Relaxed surfaces of Fe5Ge2B (I4/mcm)

Miller indices refer to the conventional cell with roughly a = 9.1 Å, c = 4.5 Å. A slab's termination, or an adsorbate's site, needn't be the most stable one. Unless it was free, the lattice is the bulk crystal's, which may come from another functional.

A (100) slab (4 B, 20 Fe and 8 Ge atoms, net moment 49 μB), relaxed in r2SCAN with the first 18 atoms held:
32
Lattice="4.4947 0 0 0 8.9879 0 0 0 22.2137" pbc="T T F"
Fe 0 0.634 5.981
Ge 0 3.004 5.964
Ge 2.247 5.984 5.964
Fe 2.247 8.354 5.981
Fe 2.247 1.802 6.89
Fe 0 7.185 6.89
Fe 1.124 4.494 7.54
Fe 3.371 4.494 7.54
B 1.124 0 7.658
B 3.371 0 7.658
Fe 0 1.79 8.234
Fe 2.247 7.198 8.234
Ge 2.247 3.006 9.098
Ge 0 5.982 9.098
Fe 2.247 0.624 9.4
Fe 0 8.364 9.4
Fe 0 3.87 10.314
Fe 2.247 5.118 10.314
Ge 0 1.467 10.677
Ge 2.247 7.521 10.677
Fe 2.247 2.651 11.497
Fe 0 6.337 11.497
B 1.124 4.494 12.05
B 3.371 4.494 12.05
Fe 1.124 0 12.241
Fe 3.371 0 12.241
Fe 0 2.705 12.846
Fe 2.247 6.283 12.846
Fe 2.247 3.864 13.734
Fe 0 5.124 13.734
Ge 2.247 1.502 13.801
Ge 0 7.486 13.801

A (100) slab with O added as an adsorbate (8 B, 40 Fe, 16 Ge and 1 O atoms, net moment 98.1 μB), relaxed in r2SCAN with the first 36 atoms held:
65
Lattice="-8.9895 0 0 -4.4947 -8.9879 0 0 0 22.2137" pbc="T T F"
Fe -8.989 -8.354 5.981
Fe -4.495 -8.354 5.981
Ge -8.989 -5.984 5.964
Ge -4.495 -5.984 5.964
Ge -6.742 -3.004 5.964
Ge -2.247 -3.004 5.964
Fe -6.742 -0.634 5.981
Fe -2.247 -0.634 5.981
Fe -11.237 -7.185 6.89
Fe -6.742 -7.185 6.89
Fe -8.989 -1.802 6.89
Fe -4.495 -1.802 6.89
Fe -10.113 -4.494 7.54
Fe -7.866 -4.494 7.54
Fe -5.618 -4.494 7.54
Fe -3.371 -4.494 7.54
B -7.866 0 7.658
B -5.618 0 7.658
B -3.371 0 7.658
B -1.124 0 7.658
Fe -8.989 -7.198 8.234
Fe -4.495 -7.198 8.234
Fe -6.742 -1.79 8.234
Fe -2.247 -1.79 8.234
Ge -11.237 -5.982 9.098
Ge -6.742 -5.982 9.098
Ge -8.989 -3.006 9.098
Ge -4.495 -3.006 9.098
Fe -11.237 -8.364 9.4
Fe -6.742 -8.364 9.4
Fe -8.989 -0.624 9.4
Fe -4.495 -0.624 9.4
Fe -8.989 -5.118 10.314
Fe -4.495 -5.118 10.314
Fe -6.742 -3.87 10.314
Fe -2.247 -3.87 10.314
Ge -8.993 -7.512 10.656
Ge -4.617 -7.511 10.666
Ge -6.701 -1.459 10.669
Ge -2.2 -1.436 10.716
Fe -11.274 -6.284 11.5
Fe -6.787 -6.231 11.5
Fe -9.023 -2.568 11.513
Fe -4.418 -2.585 11.486
B -9.981 -4.501 12.03
Fe -12.349 -8.912 12.062
B -5.4 -4.459 12.06
B -3.527 -4.488 12.07
B -8.107 -4.443 12.095
Fe -7.847 -8.944 12.194
Fe -10.108 -8.947 12.255
Fe -1.082 -0.023 12.464
Fe -9.017 -6.318 12.845
Fe -4.522 -6.326 12.848
Fe -6.681 -2.73 12.772
Fe -2.25 -2.695 12.891
Fe -6.754 -5.045 13.637
Fe -11.259 -5.13 13.673
Ge -11.293 -7.49 13.768
Ge -6.79 -7.414 13.812
Fe -9.071 -3.798 13.823
Fe -4.549 -3.827 13.841
Ge -8.613 -1.422 13.812
Ge -4.539 -1.438 13.783
O -1.819 -3.607 14.635

A (100) slab with O added as an adsorbate (8 B, 40 Fe, 16 Ge and 1 O atoms, net moment 98 μB), relaxed in r2SCAN with the first 36 atoms held:
65
Lattice="-8.9895 0 0 -4.4947 -8.9879 0 0 0 22.2137" pbc="T T F"
Fe -8.989 -8.354 5.981
Fe -4.495 -8.354 5.981
Ge -8.989 -5.984 5.964
Ge -4.495 -5.984 5.964
Ge -6.742 -3.004 5.964
Ge -2.247 -3.004 5.964
Fe -6.742 -0.634 5.981
Fe -2.247 -0.634 5.981
Fe -11.237 -7.185 6.89
Fe -6.742 -7.185 6.89
Fe -8.989 -1.802 6.89
Fe -4.495 -1.802 6.89
Fe -10.113 -4.494 7.54
Fe -7.866 -4.494 7.54
Fe -5.618 -4.494 7.54
Fe -3.371 -4.494 7.54
B -7.866 0 7.658
B -5.618 0 7.658
B -3.371 0 7.658
B -1.124 0 7.658
Fe -8.989 -7.198 8.234
Fe -4.495 -7.198 8.234
Fe -6.742 -1.79 8.234
Fe -2.247 -1.79 8.234
Ge -11.237 -5.982 9.098
Ge -6.742 -5.982 9.098
Ge -8.989 -3.006 9.098
Ge -4.495 -3.006 9.098
Fe -11.237 -8.364 9.4
Fe -6.742 -8.364 9.4
Fe -8.989 -0.624 9.4
Fe -4.495 -0.624 9.4
Fe -8.989 -5.118 10.314
Fe -4.495 -5.118 10.314
Fe -6.742 -3.87 10.314
Fe -2.247 -3.87 10.314
Ge -8.938 -7.507 10.653
Ge -4.546 -7.507 10.653
Ge -6.742 -1.466 10.663
Ge -2.247 -1.438 10.695
Fe -11.237 -6.338 11.485
Fe -6.742 -6.191 11.505
Fe -9.039 -2.582 11.489
Fe -4.445 -2.582 11.489
B -10.013 -4.514 12.03
B -3.471 -4.514 12.03
B -8.15 -4.44 12.126
B -5.334 -4.44 12.126
Fe -12.357 -8.948 12.152
Fe -10.116 -8.948 12.152
Fe -7.877 -8.963 12.279
Fe -5.607 -8.963 12.279
Fe -9 -6.337 12.848
Fe -4.484 -6.337 12.848
Fe -6.742 -2.724 12.78
Fe -2.247 -2.669 12.844
Fe -11.237 -5.208 13.646
Fe -6.742 -5.014 13.625
Ge -11.237 -7.542 13.771
Ge -6.742 -7.403 13.781
Fe -9.169 -3.804 13.846
Fe -4.315 -3.804 13.846
Ge -8.805 -1.434 13.782
Ge -4.679 -1.434 13.782
O -2.247 -3.613 14.591

A (100) slab (8 B, 40 Fe and 16 Ge atoms, net moment 98.2 μB), relaxed in r2SCAN with the first 36 atoms held:
64
Lattice="-8.9895 0 0 -4.4947 -8.9879 0 0 0 22.2137" pbc="T T F"
Fe -8.989 -8.354 5.981
Fe -4.495 -8.354 5.981
Ge -8.989 -5.984 5.964
Ge -4.495 -5.984 5.964
Ge -6.742 -3.004 5.964
Ge -2.247 -3.004 5.964
Fe -6.742 -0.634 5.981
Fe -2.247 -0.634 5.981
Fe -11.237 -7.185 6.89
Fe -6.742 -7.185 6.89
Fe -8.989 -1.802 6.89
Fe -4.495 -1.802 6.89
Fe -10.113 -4.494 7.54
Fe -7.866 -4.494 7.54
Fe -5.618 -4.494 7.54
Fe -3.371 -4.494 7.54
B -7.866 0 7.658
B -5.618 0 7.658
B -3.371 0 7.658
B -1.124 0 7.658
Fe -8.989 -7.198 8.234
Fe -4.495 -7.198 8.234
Fe -6.742 -1.79 8.234
Fe -2.247 -1.79 8.234
Ge -11.237 -5.982 9.098
Ge -6.742 -5.982 9.098
Ge -8.989 -3.006 9.098
Ge -4.495 -3.006 9.098
Fe -11.237 -8.364 9.4
Fe -6.742 -8.364 9.4
Fe -8.989 -0.624 9.4
Fe -4.495 -0.624 9.4
Fe -8.989 -5.118 10.314
Fe -4.495 -5.118 10.314
Fe -6.742 -3.87 10.314
Fe -2.247 -3.87 10.314
Ge -9.011 -7.512 10.664
Ge -4.513 -7.515 10.667
Ge -6.721 -1.446 10.687
Ge -2.226 -1.445 10.692
Fe -11.248 -6.269 11.499
Fe -6.754 -6.267 11.496
Fe -8.978 -2.591 11.489
Fe -4.48 -2.59 11.489
B -9.945 -4.47 12.065
B -8.046 -4.472 12.069
B -5.44 -4.467 12.064
B -3.539 -4.47 12.068
Fe -12.357 -8.954 12.198
Fe -7.862 -8.944 12.196
Fe -10.106 -8.957 12.293
Fe -5.612 -8.956 12.302
Fe -6.725 -2.706 12.83
Fe -2.228 -2.711 12.831
Fe -9 -6.312 12.859
Fe -4.503 -6.308 12.856
Fe -11.236 -5.079 13.672
Fe -6.738 -5.071 13.658
Ge -11.258 -7.446 13.798
Ge -6.761 -7.439 13.801
Fe -8.988 -3.827 13.809
Fe -4.488 -3.823 13.808
Ge -8.948 -1.47 13.804
Ge -4.455 -1.465 13.8
